Relaxed structures: P-3m1 NiTe2(0001) on Fd-3m ScNi2(100)

9 cells of NiTe2(0001) on 5 of ScNi2(100), with [1-100] along [001]; the film is strained by +2.6% and −1.3% in the plane and −0.7% along its normal. The learned potential PET-MAD placed the film on the substrate, for up to three pairs of terminations. DFT then relaxed up to 6 Å on each side of the interface, with the rest of the substrate held and the rest of the film rigid, and the same atoms of each slab alone.

The interface (97 Ni, 35 Sc and 54 Te atoms), relaxed in r2SCAN+rVV10:
186
Lattice="4.835 4.835 0 -14.505 9.67 0 0 0 40.32" pbc="T T F"
Ni 0.001 1.256 7.244
Ni -4.835 3.581 7.246
Ni 0 3.581 7.246
Ni -4.834 6.091 7.244
Ni 0.001 6.091 7.244
Ni -9.67 8.416 7.246
Ni -4.835 8.416 7.246
Ni -9.669 10.926 7.244
Ni -4.834 10.926 7.244
Ni -9.67 13.251 7.246
Sc -2.418 2.417 7.802
Sc 2.417 2.417 7.802
Sc -7.253 7.252 7.802
Sc -2.418 7.252 7.802
Sc -7.253 12.087 7.802
Ni -6.046 4.835 8.816
Ni -3.624 4.836 8.815
Ni -1.211 4.835 8.816
Ni 1.211 4.836 8.815
Ni 3.624 4.835 8.816
Ni -13.294 9.671 8.815
Ni -10.881 9.671 8.816
Ni -8.459 9.671 8.815
Ni -6.046 9.671 8.816
Ni -3.624 9.671 8.815
Sc 0.001 2.417 9.591
Sc -9.669 7.252 9.591
Sc -4.834 7.252 9.591
Sc 0.001 7.252 9.591
Sc -9.669 12.087 9.591
Ni -2.417 3.616 10.468
Ni 2.418 3.616 10.468
Ni -7.251 6.052 10.469
Ni -2.416 6.052 10.469
Ni 2.419 6.052 10.469
Ni -12.087 8.451 10.468
Ni -7.252 8.451 10.468
Ni -2.417 8.451 10.468
Ni -12.086 10.887 10.469
Ni -7.251 10.887 10.469
Sc 0.001 -0.001 11.302
Sc -4.834 4.835 11.302
Sc 0.001 4.835 11.302
Sc -9.669 9.669 11.302
Sc -4.834 9.669 11.302
Ni -3.626 2.418 12.166
Ni -1.209 2.417 12.166
Ni 1.209 2.417 12.166
Ni -10.879 7.253 12.166
Ni -8.461 7.253 12.166
Ni -6.044 7.253 12.166
Ni -3.626 7.253 12.166
Ni -1.209 7.252 12.166
Ni -10.879 12.088 12.166
Ni -8.461 12.088 12.166
Sc -2.423 4.832 13.032
Sc 2.415 4.837 13.024
Sc -2.418 9.633 13.007
Sc -12.088 9.667 13.002
Sc -7.249 9.67 13.018
Ni -9.671 10.873 13.85
Ni -9.64 13.306 13.821
Ni 0.01 1.223 13.858
Ni -4.839 3.639 13.861
Ni -0.043 3.619 13.874
Ni -4.823 6.048 13.877
Ni -0.01 6.037 13.886
Ni -9.664 8.475 13.88
Ni -4.809 8.474 13.857
Ni -4.816 10.881 13.87
Sc 2.346 2.377 14.723
Sc -7.242 7.21 14.681
Sc -7.19 12.103 14.718
Sc -2.495 2.406 14.805
Sc -2.261 7.251 14.8
Ni 1.251 4.807 15.495
Ni 3.671 4.84 15.478
Ni -6.064 4.831 15.578
Ni -3.687 4.788 15.603
Ni -1.284 4.83 15.574
Ni -13.305 9.681 15.584
Ni -10.887 9.706 15.613
Ni -8.448 9.7 15.595
Ni -6.032 9.683 15.554
Ni -3.637 9.695 15.61
Sc -9.635 12.091 16.216
Sc -4.815 7.314 16.294
Sc -9.62 7.354 16.377
Sc -0.035 2.713 16.607
Sc 0.016 6.786 16.928
Ni 2.607 3.499 17.092
Ni 2.484 5.952 17.172
Ni -12.136 8.411 17.231
Ni -7.194 8.4 17.163
Ni -2.42 8.37 17.237
Ni -2.558 3.58 17.283
Ni -7.274 6.048 17.291
Ni -2.512 5.972 17.278
Ni -12.161 10.859 17.307
Ni -7.223 10.879 17.274
Sc -5.04 4.903 18.053
Sc -9.659 14.411 18.135
Sc -4.775 9.669 18.221
Sc -9.912 9.989 18.328
Te 1.141 4.515 18.794
Te -1.435 2.209 19.144
Te -10.645 7.429 19.084
Te -3.659 7.161 19.236
Te -7.306 9.223 19.504
Sc -1.605 5.016 19.636
Te -7.373 5.799 19.849
Te -12.544 10.962 19.832
Te 0.059 7.725 20.013
Te -9.12 12.21 19.998
Ni 1.326 3.476 21.155
Ni -5.276 5.163 21.172
Ni -3.961 8.931 21.199
Ni -6.997 11.564 21.238
Ni -2.59 2.548 21.304
Ni -14.2 9.512 21.29
Ni -7.887 7.728 21.42
Ni -10.588 10.646 21.391
Ni -1.315 6.503 21.707
Te -2.993 4.8 22.33
Te -0.367 2.023 22.431
Te 0.863 5.562 22.438
Te -5.57 7.386 22.388
Te -4.812 11.002 22.389
Te -11.045 12.932 22.512
Te -12.014 8.959 22.572
Te -8.473 9.893 22.565
Te -1.985 8.623 22.765
Te -4.582 3.179 25.204
Te -0.821 4.254 25.204
Te 2.939 5.328 25.204
Te -7.268 5.865 25.204
Te -3.507 6.94 25.204
Te -9.954 8.552 25.204
Te -6.193 9.626 25.204
Te -12.64 11.238 25.204
Te -8.88 12.312 25.204
Ni -2.424 2.652 26.499
Ni 1.336 3.727 26.499
Ni -5.11 5.338 26.499
Ni -1.35 6.413 26.499
Ni -7.796 8.024 26.499
Ni -4.036 9.099 26.499
Ni -14.243 9.636 26.499
Ni -10.482 10.71 26.499
Ni -6.722 11.785 26.499
Te -0.265 2.124 27.789
Te -2.951 4.81 27.789
Te 0.809 5.885 27.789
Te -9.398 6.422 27.789
Te -5.637 7.496 27.789
Te -1.877 8.571 27.789
Te -12.084 9.108 27.789
Te -8.323 10.182 27.789
Te -11.009 12.868 27.789
Te -4.515 3.24 30.505
Te -0.754 4.315 30.505
Te 3.006 5.389 30.505
Te -7.201 5.927 30.505
Te -3.44 7.001 30.505
Te -9.887 8.613 30.505
Te -6.126 9.687 30.505
Te -12.573 11.299 30.505
Te -8.812 12.373 30.505
Ni -2.345 2.722 31.773
Ni 1.415 3.797 31.773
Ni -5.032 5.408 31.773
Ni -1.271 6.483 31.773
Ni -7.718 8.095 31.773
Ni -3.957 9.169 31.773
Ni -14.164 9.706 31.773
Ni -10.404 10.781 31.773
Ni -6.643 11.855 31.773
Te -0.176 2.207 33.086
Te -2.862 4.894 33.086
Te 0.899 5.968 33.086
Te -9.308 6.505 33.086
Te -5.548 7.58 33.086
Te -1.787 8.654 33.086
Te -11.995 9.191 33.086
Te -8.234 10.266 33.086
Te -10.92 12.952 33.086

The strained slab of P-3m1 NiTe2(0001) alone (27 Ni and 54 Te atoms), relaxed in r2SCAN+rVV10:
81
Lattice="4.835 4.835 0 -14.505 9.67 0 0 0 26.88" pbc="T T F"
Te -7.337 5.724 6.849
Te -3.576 6.797 6.848
Te 0.186 7.872 6.849
Te -10.022 8.409 6.849
Te -6.26 9.483 6.849
Te -8.948 12.171 6.849
Te -0.89 4.111 6.851
Te 2.87 5.185 6.85
Te -12.709 11.095 6.85
Ni -2.482 2.516 8.166
Ni 1.279 3.59 8.166
Ni -5.167 5.204 8.164
Ni -1.407 6.277 8.165
Ni -7.855 7.889 8.164
Ni -4.095 8.963 8.164
Ni -10.54 10.575 8.164
Ni -6.778 11.649 8.164
Ni -9.466 14.336 8.165
Te -0.316 1.998 9.437
Te -3.002 4.684 9.435
Te 0.758 5.759 9.436
Te -5.689 7.372 9.436
Te -1.927 8.446 9.433
Te -12.134 8.983 9.435
Te -8.375 10.059 9.435
Te -4.613 11.132 9.435
Te -11.06 12.744 9.435
Te -4.561 3.135 12.15
Te -0.801 4.21 12.15
Te 2.96 5.284 12.15
Te -7.247 5.821 12.15
Te -3.487 6.896 12.15
Te -9.934 8.508 12.15
Te -6.173 9.582 12.15
Te -12.62 11.194 12.15
Te -8.859 12.268 12.15
Ni -2.404 2.608 13.444
Ni 1.357 3.683 13.444
Ni -5.09 5.294 13.444
Ni -1.329 6.369 13.444
Ni -7.776 7.98 13.444
Ni -4.015 9.055 13.444
Ni -14.223 9.592 13.444
Ni -10.462 10.666 13.444
Ni -6.702 11.741 13.444
Te -0.244 2.08 14.735
Te -2.931 4.766 14.735
Te 0.83 5.841 14.735
Te -9.377 6.378 14.735
Te -5.617 7.452 14.735
Te -1.856 8.527 14.735
Te -12.063 9.064 14.735
Te -8.303 10.138 14.735
Te -10.989 12.825 14.735
Te -4.494 3.196 17.45
Te -0.734 4.271 17.45
Te 3.027 5.345 17.45
Te -7.18 5.883 17.45
Te -3.42 6.957 17.45
Te -9.867 8.569 17.45
Te -6.106 9.643 17.45
Te -12.553 11.255 17.45
Te -8.792 12.329 17.45
Ni -2.325 2.678 18.719
Ni 1.436 3.753 18.719
Ni -5.011 5.364 18.719
Ni -1.251 6.439 18.719
Ni -7.697 8.05 18.719
Ni -3.937 9.125 18.719
Ni -14.144 9.662 18.719
Ni -10.383 10.737 18.719
Ni -6.623 11.811 18.719
Te -0.155 2.163 20.032
Te -2.841 4.849 20.032
Te 0.919 5.924 20.032
Te -9.288 6.461 20.032
Te -5.527 7.536 20.032
Te -1.767 8.61 20.032
Te -11.974 9.147 20.032
Te -8.213 10.222 20.032
Te -10.9 12.908 20.032

The interface (97 Ni, 35 Sc and 54 Te atoms), relaxed in r2SCAN+rVV10:
186
Lattice="4.835 4.835 0 -14.505 9.67 0 0 0 40.32" pbc="T T F"
Sc -2.418 4.831 7.127
Sc 2.417 4.831 7.127
Sc -12.088 9.666 7.127
Sc -7.253 9.666 7.127
Sc -2.418 9.666 7.127
Ni 0.003 1.257 7.926
Ni -4.831 3.576 7.928
Ni 0.004 3.576 7.928
Ni -4.832 6.092 7.926
Ni 0.003 6.092 7.926
Ni -9.666 8.411 7.928
Ni -4.831 8.411 7.928
Ni -9.667 10.927 7.926
Ni -4.832 10.927 7.926
Ni -9.666 13.246 7.928
Sc -2.418 2.415 8.842
Sc 2.417 2.415 8.842
Sc -7.253 7.25 8.842
Sc -2.418 7.25 8.842
Sc -7.253 12.085 8.842
Ni -6.051 4.835 9.55
Ni -3.624 4.835 9.554
Ni -1.216 4.835 9.55
Ni 1.211 4.835 9.554
Ni 3.619 4.835 9.55
Ni -13.294 9.67 9.554
Ni -10.886 9.67 9.55
Ni -8.459 9.67 9.554
Ni -6.051 9.67 9.55
Ni -3.624 9.67 9.554
Sc 0 2.418 10.48
Sc -9.67 7.253 10.48
Sc -4.835 7.253 10.48
Sc 0 7.253 10.48
Sc -9.67 12.088 10.48
Ni -2.416 3.632 11.29
Ni 2.419 3.632 11.29
Ni -7.251 6.037 11.29
Ni -2.416 6.037 11.29
Ni 2.419 6.037 11.29
Ni -12.086 8.467 11.29
Ni -7.251 8.467 11.29
Ni -2.416 8.467 11.29
Ni -12.086 10.872 11.29
Ni -7.251 10.872 11.29
Sc 0 0.001 12.156
Sc -4.835 4.836 12.156
Sc 0 4.836 12.156
Sc -9.67 9.671 12.156
Sc -4.835 9.671 12.156
Ni -3.625 2.421 12.99
Ni -1.214 2.422 12.982
Ni 1.206 2.412 12.989
Ni -6.049 7.236 12.992
Ni -10.881 7.273 12.989
Ni -8.463 7.252 13
Ni -3.624 7.257 12.995
Ni -1.211 7.261 12.995
Ni -10.88 12.07 13.003
Ni -8.457 12.087 12.988
Sc -7.259 4.85 13.875
Sc -2.411 4.832 13.877
Sc 2.414 4.833 13.87
Sc -7.253 9.649 13.858
Sc -12.086 9.673 13.857
Ni -0.037 1.208 14.669
Ni -4.817 3.624 14.703
Ni 0.001 3.603 14.675
Ni -4.823 6.048 14.7
Ni -0.001 6.039 14.674
Ni -4.867 8.445 14.678
Ni -9.652 8.465 14.715
Ni -9.633 10.885 14.712
Ni -4.879 10.887 14.673
Ni -9.669 13.287 14.686
Sc -2.483 2.412 15.623
Sc -2.369 7.247 15.609
Sc -7.272 7.297 15.64
Sc -7.265 12.026 15.589
Sc -12.053 12.114 15.624
Ni -6.054 4.833 16.325
Ni -1.204 4.804 16.341
Ni 1.199 4.838 16.345
Ni 3.618 4.8 16.346
Ni -13.297 9.704 16.271
Ni -10.902 9.696 16.304
Ni -3.633 9.687 16.263
Ni -3.596 4.863 16.369
Ni -8.435 9.673 16.423
Ni -6.039 9.661 16.4
Sc -0.018 2.248 17.4
Sc -4.816 7.031 17.468
Sc -9.712 7.562 17.541
Sc -0.017 7.577 17.66
Sc -9.686 11.965 17.656
Ni -12.148 8.475 17.838
Ni -7.351 6.053 17.918
Ni -2.544 8.497 17.944
Ni 2.359 3.607 18.039
Ni 2.392 6.046 18.008
Ni -12.1 10.835 17.992
Ni -2.349 3.648 18.059
Ni -2.304 6.081 18.059
Ni -7.25 10.932 18.122
Ni -7.13 8.451 18.249
Te 0.065 4.864 18.828
Te -4.885 9.796 18.811
Te -8.912 9.411 19.773
Te -0.995 1.284 20.058
Te -6.325 6.598 20.063
Te -11.663 12.027 20.127
Te -7.865 13.054 20.126
Te -3.604 3.928 20.176
Te -2.356 7.543 20.17
Ni -6.864 8.755 21.266
Ni -1.479 3.373 21.449
Ni -4.103 6.113 21.44
Ni -10.566 7.849 21.4
Ni -2.922 9.808 21.417
Ni -9.462 11.511 21.416
Ni 2.462 4.492 21.484
Ni -13.194 10.414 21.468
Ni -0.306 7.246 21.588
Te -8.496 7.132 22.534
Te -4.681 8.361 22.546
Te -7.205 10.914 22.507
Te 0.724 2.988 22.601
Te -1.841 5.546 22.702
Te 1.772 6.552 22.736
Te -10.972 9.95 22.762
Te -9.887 13.683 22.803
Te -5.65 4.607 22.852
Te -0.763 1.375 25.349
Te -3.449 4.061 25.349
Te 0.312 5.135 25.349
Te -6.135 6.747 25.349
Te -2.375 7.821 25.349
Te -8.821 9.433 25.349
Te -5.061 10.507 25.349
Te -11.507 12.119 25.349
Te -7.747 13.194 25.349
Ni -1.292 3.534 26.644
Ni 2.469 4.608 26.644
Ni -3.978 6.22 26.644
Ni -0.217 7.294 26.644
Ni -10.424 7.831 26.644
Ni -6.664 8.906 26.644
Ni -2.903 9.98 26.644
Ni -13.111 10.518 26.644
Ni -9.35 11.592 26.644
Te -2.893 1.931 27.934
Te 0.868 3.006 27.934
Te -5.579 4.617 27.934
Te -1.818 5.692 27.934
Te -8.265 7.303 27.934
Te -4.504 8.378 27.934
Te -10.951 9.989 27.934
Te -7.191 11.064 27.934
Te -9.877 13.75 27.934
Te -0.696 1.436 30.65
Te -3.382 4.122 30.65
Te 0.379 5.196 30.65
Te -6.068 6.808 30.65
Te -2.308 7.883 30.65
Te -12.515 8.42 30.65
Te -8.754 9.494 30.65
Te -4.994 10.569 30.65
Te -11.44 12.18 30.65
Ni -1.213 3.604 31.919
Ni 2.548 4.678 31.919
Ni -7.66 5.215 31.919
Ni -3.899 6.29 31.919
Ni -0.138 7.364 31.919
Ni -10.346 7.901 31.919
Ni -6.585 8.976 31.919
Ni -13.032 10.588 31.919
Ni -9.271 11.662 31.919
Te -2.804 2.014 33.231
Te 0.957 3.089 33.231
Te -5.49 4.7 33.231
Te -1.729 5.775 33.231
Te -8.176 7.387 33.231
Te -4.415 8.461 33.231
Te -10.862 10.073 33.231
Te -7.101 11.147 33.231
Te -9.787 13.833 33.231

The interface (97 Ni, 35 Sc and 54 Te atoms), relaxed in r2SCAN+rVV10:
186
Lattice="4.835 4.835 0 -14.505 9.67 0 0 0 40.32" pbc="T T F"
Ni -4.836 3.244 7.129
Ni -0.001 3.244 7.129
Ni -9.671 8.079 7.129
Ni -4.836 8.079 7.129
Ni -9.671 12.914 7.129
Sc -2.418 2.343 7.584
Sc -7.253 7.178 7.584
Sc -2.418 7.178 7.584
Sc -12.088 12.013 7.584
Sc -7.253 12.013 7.584
Ni -6.018 4.835 8.443
Ni -3.66 4.836 8.442
Ni -1.183 4.835 8.443
Ni 1.175 4.836 8.442
Ni 3.652 4.835 8.443
Ni -13.33 9.671 8.442
Ni -10.853 9.67 8.443
Ni -8.495 9.671 8.442
Ni -6.018 9.67 8.443
Ni -3.66 9.671 8.442
Sc -0.001 2.349 9.342
Sc -9.671 7.184 9.342
Sc -4.836 7.184 9.342
Sc -0.001 7.184 9.342
Sc -9.671 12.019 9.342
Ni -2.42 3.637 10.109
Ni 2.415 3.637 10.109
Ni -7.255 6.051 10.106
Ni -2.42 6.051 10.106
Ni 2.415 6.051 10.106
Ni -12.09 8.472 10.109
Ni -7.255 8.472 10.109
Ni -2.42 8.472 10.109
Ni -12.09 10.886 10.106
Ni -7.255 10.886 10.106
Sc -4.835 4.809 10.986
Sc 0 4.809 10.986
Sc -9.67 9.644 10.986
Sc -4.835 9.644 10.986
Sc -9.67 14.479 10.986
Ni -3.621 2.417 11.835
Ni -1.218 2.417 11.831
Ni 1.214 2.417 11.835
Ni -8.456 7.252 11.835
Ni -6.053 7.252 11.831
Ni -3.621 7.252 11.835
Ni -1.218 7.252 11.831
Ni -10.889 12.087 11.831
Ni -8.456 12.087 11.835
Ni -6.053 12.087 11.831
Sc -7.253 4.835 12.674
Sc -2.417 4.835 12.674
Sc 2.417 4.835 12.674
Sc -12.088 9.67 12.674
Sc -7.253 9.67 12.674
Ni -4.843 3.628 13.517
Ni -4.837 6.043 13.522
Ni -0.007 6.033 13.518
Ni -9.662 8.477 13.531
Ni -4.829 8.467 13.534
Ni -9.677 10.876 13.507
Ni -4.827 10.881 13.523
Ni -9.676 13.303 13.521
Ni 0.01 1.201 13.556
Ni 0 3.625 13.557
Sc -2.385 2.418 14.387
Sc 2.407 2.409 14.396
Sc -2.423 7.242 14.384
Sc -7.253 7.253 14.369
Sc -7.198 12.099 14.377
Ni -6.056 4.838 15.232
Ni -3.651 4.813 15.244
Ni -10.889 9.687 15.249
Ni -8.462 9.732 15.239
Ni -6.062 9.684 15.192
Ni -3.614 9.695 15.232
Ni -1.232 4.836 15.256
Ni 3.607 4.827 15.257
Ni 1.194 4.873 15.262
Ni -13.307 9.603 15.3
Sc -4.851 7.194 16.027
Sc -9.626 7.343 16.045
Sc 0.045 7.26 15.999
Sc -9.581 12.087 15.97
Sc -0.001 2.377 16.099
Ni -7.278 8.441 16.822
Ni -2.435 3.586 16.915
Ni 2.386 3.574 16.855
Ni -2.458 6.025 16.893
Ni -2.388 8.414 16.858
Ni -12.11 10.828 16.898
Ni 2.455 6.04 17.008
Ni -7.206 6.056 16.962
Ni -11.933 8.395 16.982
Ni -7.163 10.889 16.964
Sc -4.776 9.659 17.615
Sc -4.853 4.844 17.847
Sc 0.101 4.852 17.827
Sc 4.761 4.794 17.933
Sc -9.52 9.731 17.922
Ni -10.615 12.03 18.222
Ni -0.982 7.119 18.366
Ni -1.111 2.55 18.631
Ni -10.405 7.108 18.6
Ni -6.067 7.523 18.603
Te -3.639 7.335 18.915
Te 1.343 2.298 18.983
Te -8.05 6.337 19.498
Te -6.994 9.899 19.516
Te 2.245 5.668 19.709
Te -1.855 4.552 20.001
Te -11.098 8.938 20.175
Te -0.662 8.464 20.358
Te -9.761 12.568 20.363
Ni -6.775 7.855 21.193
Ni 2.507 3.493 21.319
Ni -5.771 11.559 21.326
Ni -1.441 2.443 21.375
Ni -0.268 6.194 21.362
Ni -2.844 8.95 21.397
Ni -3.867 4.999 21.591
Ni -13.115 9.286 21.614
Ni -9.451 10.399 21.589
Te 0.302 3.977 22.45
Te -5.078 9.372 22.38
Te 4.061 5.188 22.636
Te -6.089 5.851 22.552
Te -8.885 8.188 22.591
Te -2.493 6.748 22.7
Te -11.735 11.026 22.745
Te -3.495 2.775 22.828
Te -7.781 11.824 22.869
Te 0.761 1.765 25.334
Te -1.925 4.452 25.334
Te 1.836 5.526 25.334
Te -8.371 6.063 25.334
Te -4.611 7.138 25.334
Te -0.85 8.212 25.334
Te -11.057 8.749 25.334
Te -7.297 9.824 25.334
Te -9.983 12.51 25.334
Ni -1.398 2.294 26.628
Ni 2.363 3.369 26.628
Ni -4.084 4.98 26.628
Ni -0.323 6.055 26.628
Ni -6.77 7.666 26.628
Ni -3.009 8.741 26.628
Ni -13.217 9.278 26.628
Ni -9.456 10.352 26.628
Ni -5.695 11.427 26.628
Te -3.556 2.821 27.919
Te 0.205 3.895 27.919
Te 3.966 4.97 27.919
Te -6.242 5.507 27.919
Te -2.481 6.581 27.919
Te -8.928 8.193 27.919
Te -5.167 9.268 27.919
Te -11.614 10.879 27.919
Te -7.853 11.954 27.919
Te 0.7 1.698 30.634
Te -1.986 4.385 30.634
Te 1.775 5.459 30.634
Te -8.433 5.996 30.634
Te -4.672 7.071 30.634
Te -0.911 8.145 30.634
Te -11.119 8.682 30.634
Te -7.358 9.757 30.634
Te -10.044 12.443 30.634
Ni -1.468 2.215 31.903
Ni 2.293 3.29 31.903
Ni -4.154 4.901 31.903
Ni -0.393 5.976 31.903
Ni -6.84 7.588 31.903
Ni -3.079 8.662 31.903
Ni -13.287 9.199 31.903
Ni -9.526 10.274 31.903
Ni -5.765 11.348 31.903
Te -3.639 2.732 33.215
Te 0.122 3.806 33.215
Te 3.882 4.88 33.215
Te -6.325 5.418 33.215
Te -2.564 6.492 33.215
Te -9.011 8.104 33.215
Te -5.251 9.178 33.215
Te -11.697 10.79 33.215
Te -7.937 11.864 33.215
